Relaxed crystal structures

Ag2InAlO4 (P-3m1), relaxed in HSE06:
{"group": "P-3m1", "cell": {"a": 3.084, "c": 12.503}, "sites": [["Ag", "2d", "1/3", "2/3", 0.2602], ["In", "1a", 0, 0, 0], ["Al", "1b", 0, 0, 0.5], ["O", "2d", "1/3", "2/3", 0.0933], ["O", "2d", "1/3", "2/3", 0.4278]]}

TlAg2InO4 (P-3m1), relaxed in HSE06:
{"group": "P-3m1", "cell": {"a": 3.358, "c": 12.679}, "sites": [["Ag", "2d", "1/3", "2/3", 0.2459], ["In", "1a", 0, 0, 0], ["Tl", "1b", 0, 0, 0.5], ["O", "2d", "1/3", "2/3", 0.0817], ["O", "2d", "1/3", "2/3", 0.4099]]}

Ag2ZnSnO4 (P2/m), relaxed in HSE06:
{"group": "P2/m", "cell": {"a": 5.458, "b": 3.177, "c": 6.559, "beta": 107.36}, "sites": [["Zn", "1a", 0, 0, 0], ["Sn", "1e", 0.5, 0.5, 0], ["Ag", "1g", 0.5, 0, 0.5], ["Ag", "1f", 0, 0.5, 0.5], ["O", "2m", 0.4046, 0, 0.1691], ["O", "2n", 0.8803, 0.5, 0.1643]]}

LiAg2SbO4 (P2/m), relaxed in HSE06:
{"group": "P2/m", "cell": {"a": 5.339, "b": 3.136, "c": 6.622, "beta": 109.96}, "sites": [["Li", "1a", 0, 0, 0], ["Sb", "1e", 0.5, 0.5, 0], ["Ag", "1g", 0.5, 0, 0.5], ["Ag", "1f", 0, 0.5, 0.5], ["O", "2m", 0.418, 0, 0.1669], ["O", "2n", 0.8715, 0.5, 0.1666]]}

Ag2ZnPtO4 (P2/m), relaxed in HSE06:
{"group": "P2/m", "cell": {"a": 5.45, "b": 3.094, "c": 6.44, "beta": 106.49}, "sites": [["Zn", "1a", 0, 0, 0], ["Pt", "1e", 0.5, 0.5, 0], ["Ag", "1g", 0.5, 0, 0.5], ["Ag", "1f", 0, 0.5, 0.5], ["O", "2m", 0.4072, 0, 0.1618], ["O", "2n", 0.8741, 0.5, 0.1622]]}

Ag2ZnPtO4 (P2/c), relaxed in HSE06:
{"group": "P2/c", "cell": {"a": 6.432, "b": 6.271, "c": 5.365, "beta": 105.78}, "sites": [["Zn", "2e", 0, 0.1128, 0.25], ["Pt", "2e", 0, 0.6221, 0.25], ["Ag", "2f", 0.5, 0.8576, 0.25], ["Ag", "2f", 0.5, 0.3781, 0.25], ["O", "4g", 0.1642, 0.1425, 0.6425], ["O", "4g", 0.1603, 0.6174, 0.6275]]}

Ag2ZnSnO4 (P2/c), relaxed in HSE06:
{"group": "P2/c", "cell": {"a": 6.519, "b": 6.343, "c": 5.452, "beta": 105.73}, "sites": [["Zn", "2e", 0, 0.1162, 0.25], ["Sn", "2e", 0, 0.6326, 0.25], ["Ag", "2f", 0.5, 0.8704, 0.25], ["Ag", "2f", 0.5, 0.3773, 0.25], ["O", "4g", 0.1684, 0.1325, 0.6405], ["O", "4g", 0.1659, 0.6146, 0.6335]]}

Ag2InIrO4 (P-31m), relaxed in HSE06:
{"group": "P-31m", "cell": {"a": 5.581, "c": 12.403}, "sites": [["Ir", "1a", 0, 0, 0], ["In", "2c", "1/3", "2/3", 0], ["In", "1b", 0, 0, 0.5], ["Ir", "2d", "1/3", "2/3", 0.5], ["Ag", "6k", 0.3325, 0, 0.2526], ["O", "6k", 0.3175, 0, 0.0839], ["O", "6k", 0.3474, 0, 0.4214]]}

TlAg2RhO4 (P-31m), relaxed in HSE06:
{"group": "P-31m", "cell": {"a": 5.643, "c": 12.459}, "sites": [["Rh", "1a", 0, 0, 0], ["Tl", "2c", "1/3", "2/3", 0], ["Tl", "1b", 0, 0, 0.5], ["Rh", "2d", "1/3", "2/3", 0.5], ["Ag", "6k", 0.3296, 0, 0.2538], ["O", "6k", 0.3014, 0, 0.087], ["O", "6k", 0.3598, 0, 0.4206]]}

Ag2InRhO4 (P-31m), relaxed in HSE06:
{"group": "P-31m", "cell": {"a": 5.514, "c": 12.458}, "sites": [["Rh", "1a", 0, 0, 0], ["In", "2c", "1/3", "2/3", 0], ["In", "1b", 0, 0, 0.5], ["Rh", "2d", "1/3", "2/3", 0.5], ["Ag", "6k", 0.3325, 0, 0.2525], ["O", "6k", 0.3161, 0, 0.0849], ["O", "6k", 0.3487, 0, 0.4199]]}

Ag2ScIrO4 (P-31m), relaxed in HSE06:
{"group": "P-31m", "cell": {"a": 5.427, "c": 12.543}, "sites": [["Ir", "1a", 0, 0, 0], ["Sc", "2c", "1/3", "2/3", 0], ["Sc", "1b", 0, 0, 0.5], ["Ir", "2d", "1/3", "2/3", 0.5], ["Ag", "6k", 0.3348, 0, 0.2508], ["O", "6k", 0.3289, 0, 0.0841], ["O", "6k", 0.3413, 0, 0.418]]}

Ag2ZnPtO4 (P-31m), relaxed in HSE06:
{"group": "P-31m", "cell": {"a": 5.391, "c": 12.417}, "sites": [["Pt", "1a", 0, 0, 0], ["Zn", "2c", "1/3", "2/3", 0], ["Zn", "1b", 0, 0, 0.5], ["Pt", "2d", "1/3", "2/3", 0.5], ["Ag", "6k", 0.3296, 0, 0.247], ["O", "6k", 0.317, 0, 0.0829], ["O", "6k", 0.3454, 0, 0.4212]]}
